Relaxed structures: GaSe on Mo0.75W0.25Se2

In the stack, the two sheets are strained by up to about 3% to share a cell.

The stack (Ga26Mo12Se58W4), relaxed in r2SCAN+rVV10:
100
Lattice="13.3786 0 0 -6.6893 11.5862 0 0 0 25.6051" pbc="T T F"
Se 0.003 1.931 7.014
Se 3.344 1.932 7.015
Se 6.691 1.933 7.016
Se 10.032 1.931 7.016
Se -1.673 4.825 7.008
Se 1.674 4.825 7.01
Se 5.019 4.828 7.012
Se 8.361 4.824 7.015
Se -3.345 7.725 7.013
Se -0.002 7.726 7.009
Se 3.348 7.728 7.012
Se 6.688 7.725 7.016
Se -5.017 10.62 7.014
Se -1.675 10.62 7.014
Se 1.672 10.623 7.011
Se 5.017 10.619 7.016
Mo -1.67 2.9 8.66
W 1.675 2.897 8.659
Mo 5.018 2.905 8.664
W 8.362 2.895 8.664
Mo -3.339 5.786 8.658
Mo -0.004 5.789 8.652
Mo 3.352 5.794 8.657
Mo 6.686 5.791 8.664
Mo -5.018 8.695 8.664
W -1.675 8.689 8.657
Mo 1.67 8.698 8.656
W 5.017 8.691 8.662
Mo -6.683 11.583 8.664
Mo -3.351 11.584 8.664
Mo 0.002 11.584 8.662
Mo 3.338 11.583 8.664
Se 0.008 1.935 10.308
Se 3.345 1.936 10.312
Se 6.69 1.933 10.315
Se 10.034 1.93 10.313
Se -1.665 4.823 10.302
Se 1.676 4.832 10.297
Se 5.018 4.833 10.313
Se 8.365 4.821 10.312
Se -3.342 7.717 10.305
Se -0.005 7.723 10.295
Se 3.341 7.732 10.303
Se 6.686 7.725 10.314
Se -5.016 10.619 10.317
Se -1.677 10.614 10.308
Se 1.664 10.62 10.311
Se 5.014 10.62 10.313
Se 2.365 0.762 13.828
Se 12.14 1.655 13.828
Se 8.54 2.55 13.825
Se 4.939 3.434 13.828
Se 1.335 4.323 13.839
Se -2.266 5.225 13.838
Se 7.515 6.112 13.827
Se 3.916 6.998 13.835
Se 0.317 7.897 13.845
Se -3.29 8.79 13.835
Se 6.486 9.675 13.825
Se 2.887 10.569 13.83
Se -0.716 11.463 13.832
Ga 0.306 0.167 15.009
Ga 10.084 1.067 15.009
Ga 6.485 1.958 15.013
Ga 2.881 2.837 15.013
Ga -0.721 3.731 15.012
Ga 9.057 4.626 15.012
Ga 5.458 5.516 15.011
Ga 1.857 6.404 15.015
Ga -1.744 7.3 15.015
Ga 8.026 8.189 15.011
Ga 4.427 9.085 15.01
Ga 0.828 9.982 15.015
Ga -2.779 10.864 15.013
Ga 0.307 0.168 17.441
Ga 10.085 1.064 17.441
Ga 6.484 1.957 17.441
Ga 2.881 2.841 17.44
Ga -0.72 3.734 17.441
Ga 9.058 4.626 17.441
Ga 5.457 5.517 17.44
Ga 1.855 6.406 17.442
Ga -1.744 7.299 17.442
Ga 8.028 8.189 17.44
Ga 4.426 9.084 17.44
Ga 0.826 9.978 17.442
Ga -2.779 10.864 17.442
Se 2.367 0.763 18.62
Se 12.145 1.655 18.621
Se 8.543 2.548 18.622
Se 4.939 3.439 18.621
Se 1.339 4.327 18.62
Se -2.263 5.221 18.62
Se 7.514 6.112 18.621
Se 3.913 7.003 18.619
Se 0.313 7.895 18.619
Se -3.292 8.784 18.619
Se 6.485 9.675 18.62
Se 2.884 10.569 18.62
Se -0.719 11.46 18.62
